Relaxed surfaces of CsCuGeSe3 (P4cc)

Miller indices refer to the conventional cell with roughly a = 8.8 Å, c = 18.4 Å. A slab's termination, or an adsorbate's site, needn't be the most stable one. Unless it was free, the lattice is the bulk crystal's, which may come from another functional.

A (100) slab (16 Cs, 16 Cu, 16 Ge and 48 Se atoms), relaxed in r2SCAN with the first 48 atoms held:
96
Lattice="8.973 0 0 0 18.8927 0 0 0 32.6765" pbc="T T F"
Se 7.504 2.902 12.846
Se 1.385 6.456 12.778
Se 7.772 9.408 12.826
Se 1.469 12.349 12.846
Se 7.588 15.902 12.778
Se 1.201 18.855 12.826
Cu 8.906 4.701 12.881
Cu 0.067 14.147 12.881
Cs 4.487 0.832 14.146
Ge 0 1.598 14.146
Cs 4.487 4.99 14.146
Ge 0 7.769 14.146
Cs 4.487 10.278 14.146
Ge 0 11.045 14.146
Cs 4.487 14.437 14.146
Ge 0 17.215 14.146
Se 1.469 2.902 15.445
Cu 0.067 4.701 15.41
Se 7.504 12.349 15.445
Cu 8.906 14.147 15.41
Se 7.588 6.456 15.513
Se 1.201 9.408 15.465
Se 1.385 15.902 15.513
Se 7.772 18.855 15.465
Se 5.786 2.902 17.163
Se 3.119 6.456 17.247
Se 3.187 12.349 17.163
Se 5.854 15.902 17.247
Se 5.806 9.408 17.431
Se 3.167 18.855 17.431
Ge 4.487 1.598 18.632
Cs 0 2.043 18.632
Cu 5.751 4.701 18.566
Cs 0 7.53 18.632
Ge 4.487 7.769 18.632
Ge 4.487 11.045 18.632
Cs 0 11.489 18.632
Cu 3.222 14.147 18.566
Cs 0 16.976 18.632
Ge 4.487 17.215 18.632
Cu 3.222 4.701 18.699
Cu 5.751 14.147 18.699
Se 3.167 9.408 19.833
Se 5.806 18.855 19.833
Se 5.854 6.456 20.018
Se 3.119 15.902 20.018
Se 3.187 2.902 20.101
Se 5.786 12.349 20.101
Se 3.099 6.399 8.425
Se 5.874 15.845 8.425
Se 3.472 0.077 8.486
Se 6.005 3.086 8.466
Se 5.502 9.523 8.486
Se 2.968 12.533 8.466
Cs 8.854 7.427 9.611
Cs 0.119 16.874 9.611
Cs 0.232 2.103 9.73
Cs 8.741 11.549 9.73
Ge 4.732 1.667 9.802
Ge 4.326 7.846 9.777
Ge 4.241 11.114 9.802
Ge 4.647 17.292 9.777
Cu 3.296 4.722 9.947
Cu 5.823 4.808 9.94
Cu 5.677 14.168 9.947
Cu 3.15 14.255 9.94
Se 2.933 9.435 10.963
Se 6.04 18.882 10.963
Se 5.78 6.685 11.228
Se 3.193 16.132 11.228
Se 3.333 2.876 11.283
Se 5.64 12.323 11.283
Se 1.358 6.217 21.617
Se 7.615 15.663 21.617
Se 7.987 9.374 21.692
Se 0.986 18.82 21.692
Se 7.266 2.834 21.773
Cu 8.754 4.573 21.832
Se 1.707 12.28 21.773
Cu 0.219 14.019 21.832
Cs 4.47 5 23.024
Ge 0.121 7.657 23.003
Cs 4.503 14.446 23.024
Ge 8.852 17.103 23.003
Cs 4.159 0.683 23.072
Ge 8.708 1.487 23.067
Cs 4.814 10.13 23.072
Ge 0.265 10.934 23.067
Cu 8.88 4.615 24.347
Se 1.468 9.216 24.259
Cu 0.093 14.061 24.347
Se 7.505 18.662 24.259
Se 7.644 6.523 24.438
Se 1.329 15.969 24.438
Se 1.153 2.715 24.464
Se 7.82 12.161 24.464

A (100) slab (16 Cs, 16 Cu, 16 Ge and 48 Se atoms), relaxed in r2SCAN with the first 54 atoms held:
96
Lattice="8.973 0 0 0 18.8927 0 0 0 34.3261" pbc="T T F"
Se 5.786 2.902 12.575
Se 3.187 12.349 12.575
Se 3.119 6.456 12.659
Se 5.854 15.902 12.659
Se 5.806 9.408 12.843
Se 3.167 18.855 12.843
Ge 4.487 1.598 14.044
Cs 0 2.043 14.044
Cu 5.751 4.701 13.977
Cs 0 7.53 14.044
Ge 4.487 7.769 14.044
Ge 4.487 11.045 14.044
Cs 0 11.489 14.044
Cu 3.222 14.147 13.977
Cs 0 16.976 14.044
Ge 4.487 17.215 14.044
Cu 3.222 4.701 14.111
Cu 5.751 14.147 14.111
Se 3.167 9.408 15.245
Se 5.806 18.855 15.245
Se 5.854 6.456 15.43
Se 3.119 15.902 15.43
Se 3.187 2.902 15.513
Se 5.786 12.349 15.513
Se 7.504 2.902 17.231
Se 1.385 6.456 17.163
Se 7.772 9.408 17.211
Se 1.469 12.349 17.231
Se 7.588 15.902 17.163
Se 1.201 18.855 17.211
Cu 8.906 4.701 17.267
Cu 0.067 14.147 17.267
Cs 4.487 0.832 18.531
Ge 0 1.598 18.531
Cs 4.487 4.99 18.531
Ge 0 7.769 18.531
Cs 4.487 10.278 18.531
Ge 0 11.045 18.531
Cs 4.487 14.437 18.531
Ge 0 17.215 18.531
Se 1.469 2.902 19.83
Cu 0.067 4.701 19.795
Se 7.504 12.349 19.83
Cu 8.906 14.147 19.795
Se 7.588 6.456 19.898
Se 1.201 9.408 19.85
Se 1.385 15.902 19.898
Se 7.772 18.855 19.85
Se 5.786 2.902 21.548
Se 3.187 12.349 21.548
Se 3.119 6.456 21.632
Se 5.854 15.902 21.632
Se 5.806 9.408 21.816
Se 3.167 18.855 21.816
Se 1.078 11.981 8.139
Se 7.782 2.702 8.257
Se 1.28 6.524 8.296
Cu 0.072 4.592 8.363
Se 7.396 9.149 8.425
Se 1.353 18.57 8.479
Ge 8.54 17.048 9.388
Cu 1.066 13.776 9.483
Cs 4.704 0.815 9.616
Cs 4.007 9.972 9.632
Ge 8.574 10.883 9.59
Ge 0.197 1.402 9.653
Cs 4.459 4.972 9.659
Ge 8.76 7.616 9.716
Cs 4.453 14.578 9.724
Se 6.999 12.171 10.831
Se 1.662 2.8 10.902
Cu 0.149 4.52 10.868
Se 0.99 15.541 10.924
Se 0.824 9.378 11.038
Se 7.548 6.169 11.112
Cu 8.247 14.035 11.148
Se 7.878 18.838 11.05
Cu 5.719 4.724 22.918
Cu 3.423 14.158 22.886
Ge 4.455 1.619 23.021
Cs 8.936 1.951 22.985
Cu 3.195 4.639 22.99
Ge 4.502 7.735 23.024
Ge 4.389 10.96 23.04
Cs 8.963 11.39 23.014
Ge 4.542 17.262 23.002
Cs 0.003 7.31 23.104
Cs 0.037 16.617 23.214
Cu 5.864 14.646 23.547
Se 3.06 9.307 24.184
Se 5.782 0.013 24.255
Se 3.135 2.901 24.443
Se 5.794 6.42 24.437
Se 3.386 15.814 24.441
Se 5.247 11.667 25.142
Se 6.9 13.36 25.057

A (201) slab (24 Cs, 24 Cu, 24 Ge and 72 Se atoms), relaxed in r2SCAN with the first 89 atoms held:
144
Lattice="8.973 0 0 0 38.8361 0 0 0 33.0565" pbc="T T F"
Se 5.786 19.471 12.555
Se 7.504 0.014 12.72
Cs 0 14.443 12.871
Ge 4.487 14.676 12.926
Ge 0 34.094 12.926
Se 7.504 29.059 13.066
Cu 8.906 1.756 13.17
Se 5.786 9.602 13.231
Cu 8.906 30.817 13.448
Se 1.385 3.487 13.475
Se 3.119 22.909 13.458
Cs 4.487 36.536 13.506
Ge 4.487 17.863 13.683
Ge 0 37.281 13.683
Cs 0 18.296 13.786
Se 3.119 13.078 13.971
Se 1.385 32.501 13.954
Se 7.772 6.349 14.204
Cu 5.751 20.897 14.335
Se 5.806 25.739 14.319
Cs 4.487 1.746 14.467
Se 5.806 15.994 14.474
Cu 3.222 20.867 14.465
Se 7.772 35.384 14.589
Se 3.187 28.662 14.738
Se 1.469 9.205 14.903
Ge 0 4.449 15.109
Cs 0 23.634 15.054
Ge 4.487 23.867 15.109
Se 1.469 38.25 15.249
Cu 0.067 10.947 15.353
Se 3.187 18.793 15.414
Cu 0.067 1.172 15.63
Se 5.854 32.1 15.64
Cs 4.487 6.89 15.689
Se 7.588 12.678 15.657
Ge 0 7.636 15.866
Ge 4.487 27.054 15.866
Cs 0 27.487 15.969
Se 7.588 2.855 16.136
Se 5.854 22.269 16.154
Se 1.201 15.539 16.387
Cu 3.222 30.088 16.518
Se 3.167 34.93 16.502
Cs 4.487 10.936 16.65
Cu 5.751 30.057 16.648
Se 3.167 25.184 16.656
Se 1.201 5.739 16.771
Se 5.786 37.853 16.92
Se 7.504 18.396 17.086
Cs 0 32.825 17.236
Ge 0 13.639 17.292
Ge 4.487 33.058 17.292
Se 7.504 8.604 17.431
Cu 8.906 20.137 17.535
Se 5.786 27.983 17.597
Se 3.119 2.455 17.823
Cu 8.906 10.362 17.813
Se 1.385 21.869 17.84
Cs 4.487 16.081 17.871
Ge 0 16.827 18.048
Ge 4.487 36.245 18.048
Cs 0 36.677 18.151
Se 1.385 12.046 18.319
Se 3.119 31.46 18.336
Se 7.772 24.73 18.569
Cu 5.751 0.443 18.7
Se 5.806 5.285 18.684
Cu 3.222 0.412 18.83
Cs 4.487 20.127 18.832
Se 5.806 34.375 18.839
Se 7.772 14.93 18.954
Se 3.187 8.208 19.103
Se 1.469 27.586 19.268
Cs 0 3.179 19.419
Ge 4.487 3.412 19.474
Ge 0 22.83 19.474
Se 1.469 17.795 19.614
Cu 0.067 29.328 19.718
Se 3.187 37.174 19.779
Se 5.854 11.645 20.005
Cu 0.067 19.553 19.995
Se 7.588 31.059 20.023
Cs 4.487 25.272 20.054
Ge 4.487 6.599 20.231
Ge 0 26.017 20.231
Cs 0 7.032 20.334
Se 5.854 1.815 20.519
Se 7.588 21.237 20.501
Se 5.865 0.959 8.655
Se 3.216 4.484 9.147
Cs 8.417 37.305 9.368
Se 4.927 36.165 9.821
Ge 4.524 38.349 9.824
Se 5.706 7.377 9.971
Cu 3.1 2.515 10.267
Cu 5.64 2.466 10.339
Se 3.131 10.281 10.41
Se 1.398 29.5 10.449
Cs 8.898 4.998 10.544
Ge 4.435 5.518 10.84
Cu 0.155 31.356 10.995
Se 2.782 0.41 11.062
Se 7.738 33.161 11.168
Se 5.823 13.713 11.281
Cs 3.842 26.363 11.423
Ge 4.408 8.694 11.534
Cs 8.92 9.068 11.615
Se 0.382 25.884 11.823
Ge 0.142 28.09 11.751
Se 5.806 4 12.005
Se 3.199 16.571 12.107
Se 1.266 35.958 12.099
Cu 3.191 11.648 12.213
Se 3.066 6.834 12.335
Cu 5.717 11.701 12.345
Cs 4.523 31.395 12.369
Cu 3.21 9.644 20.854
Cu 5.737 9.561 20.895
Se 1.237 33.904 20.861
Se 3.197 4.728 21.057
Se 1.196 24.113 21.118
Cs 4.438 29.59 21.102
Ge 4.115 12.544 21.245
Se 3.561 14.687 21.168
Se 7.65 36.912 21.5
Cs 0.15 13.169 21.726
Ge 8.916 32.039 21.704
Se 7.497 26.926 21.794
Se 5.751 7.552 21.941
Se 1.811 1.329 22.028
Cu 0.293 38.455 21.988
Cu 8.815 28.741 22.184
Cs 4.46 35.214 22.477
Ge 8.928 35.196 22.479
Se 2.958 11.08 22.588
Se 1.197 30.438 22.847
Se 8.37 4.368 22.982
Se 7.563 33.34 23.195
Ge 0.182 2.313 23.349
Cs 5.08 2.924 23.819
Se 1.305 35.974 24.213
Cu 0.244 37.95 24.466
Se 8.244 1.077 25.047

A (210) slab (24 Cs, 24 Cu, 24 Ge and 72 Se atoms), relaxed in r2SCAN with the first 60 atoms held:
144
Lattice="18.8927 0 0 0 20.0643 0 0 0 30.425" pbc="T T F"
Se 18.855 8.669 12.545
Se 12.349 3.902 12.708
Se 18.855 3.671 12.846
Se 6.456 3.857 12.807
Cu 14.147 2.632 13.304
Cu 4.701 2.512 13.363
Se 2.902 6.207 13.476
Se 15.902 6.183 13.582
Cu 14.147 9.127 13.584
Se 9.408 6.308 13.725
Cu 4.701 9.186 13.704
Se 9.408 1.522 13.92
Se 2.902 1.273 14.022
Se 15.902 1.379 14.046
Ge 1.598 8.026 14.209
Ge 7.769 8.026 14.209
Ge 11.045 8.026 14.209
Ge 17.215 8.026 14.209
Cs 0.832 18.058 14.209
Cs 4.99 18.058 14.209
Cs 10.278 18.058 14.209
Cs 14.437 18.058 14.209
Se 15.902 14.673 14.373
Se 2.902 14.778 14.397
Se 9.408 14.529 14.498
Cu 4.701 6.865 14.715
Se 9.408 9.743 14.694
Cu 14.147 6.925 14.834
Se 15.902 9.869 14.837
Se 2.902 9.845 14.942
Cu 14.147 13.42 15.115
Cu 4.701 13.539 15.055
Se 6.456 12.194 15.612
Se 18.855 12.381 15.573
Se 12.349 12.15 15.711
Se 18.855 7.383 15.874
Se 6.456 7.422 16.06
Se 12.349 7.521 16.104
Cs 2.043 4.013 16.216
Cs 7.53 4.013 16.216
Cs 11.489 4.013 16.216
Cs 16.976 4.013 16.216
Ge 1.598 14.045 16.216
Ge 7.769 14.045 16.216
Ge 11.045 14.045 16.216
Ge 17.215 14.045 16.216
Se 12.349 0.505 16.327
Se 6.456 0.604 16.371
Se 18.855 0.643 16.558
Se 12.349 15.94 16.721
Se 6.456 15.896 16.819
Se 18.855 15.709 16.859
Cu 14.147 14.67 17.317
Cu 4.701 14.551 17.376
Se 2.902 18.245 17.489
Cu 14.147 1.101 17.597
Se 15.902 18.221 17.595
Cu 4.701 1.161 17.716
Se 9.408 18.347 17.738
Se 9.408 13.561 17.933
Cs 7.714 0.367 8.313
Se 6.368 17.166 8.331
Se 12.594 17.715 8.391
Cs 17.041 19.733 8.387
Cs 2.399 19.745 8.51
Cs 12.344 1.381 8.654
Se 0.135 16.543 8.659
Se 9.638 15.094 9.068
Se 15.872 14.356 9.519
Se 3.11 14.186 9.614
Cu 14.281 17.714 9.924
Ge 7.908 16.504 9.976
Ge 11.143 16.751 9.967
Cu 4.785 17.361 9.954
Se 15.877 2.363 10.343
Se 2.897 2.655 10.344
Ge 17.327 15.981 10.321
Ge 1.721 15.886 10.384
Se 9.467 2.631 10.554
Cu 14.157 15.271 10.686
Se 9.408 18.272 10.664
Cu 4.906 14.97 10.756
Cu 4.683 1.452 11.08
Se 16.21 17.895 11.13
Se 2.92 17.739 11.217
Cu 14.325 1.045 11.408
Se 6.502 0.164 11.545
Se 0.009 0.308 11.578
Se 12.3 0.04 11.821
Se 12.303 15.882 11.838
Se 6.79 15.599 11.85
Se 0.024 15.21 11.974
Ge 1.611 2.023 12.197
Ge 7.774 2.042 12.224
Ge 17.265 1.976 12.211
Cs 7.466 12.036 12.198
Cs 16.844 11.986 12.176
Cs 11.713 12.241 12.211
Ge 11.078 2.021 12.29
Se 12.319 8.63 12.338
Cs 2.081 11.949 12.27
Se 6.451 8.621 12.368
Se 2.903 13.313 18.032
Cs 5.033 9.974 18.103
Cs 14.416 10.059 18.085
Se 15.917 13.441 18.06
Ge 7.807 0.02 18.209
Se 15.902 6.828 18.198
Cs 10.283 9.965 18.18
Cs 0.723 10.136 18.153
Ge 1.6 20.049 18.215
Ge 11.059 20.039 18.243
Ge 17.21 20.042 18.219
Se 2.864 7.004 18.312
Se 9.347 6.601 18.477
Cu 4.724 18.874 18.688
Se 9.437 1.69 18.807
Cu 14.082 18.858 18.771
Se 2.885 1.828 18.941
Se 15.91 1.842 18.878
Cu 14.088 5.653 18.895
Cu 4.67 5.781 18.96
Se 18.882 4.605 19.275
Se 6.363 4.345 19.459
Se 12.357 4.311 19.511
Se 18.861 19.462 19.895
Ge 17.182 6.157 20.044
Se 6.477 19.404 20.047
Ge 1.571 6.232 20.119
Cs 8.025 16.179 20.116
Se 12.289 19.3 20.084
Ge 7.749 6.085 20.222
Ge 10.98 6.088 20.189
Se 18.768 7.799 20.824
Se 12.294 7.917 20.855
Se 6.483 7.895 20.994
Cu 14.102 6.565 21.241
Cu 4.648 6.595 21.358
Cs 13.707 2.111 21.721
Cs 5.012 2.243 21.775
Se 9.386 5.373 21.824
Cs 18.63 2.477 21.872
Se 15.946 5.352 21.866
Se 2.775 5.434 21.959
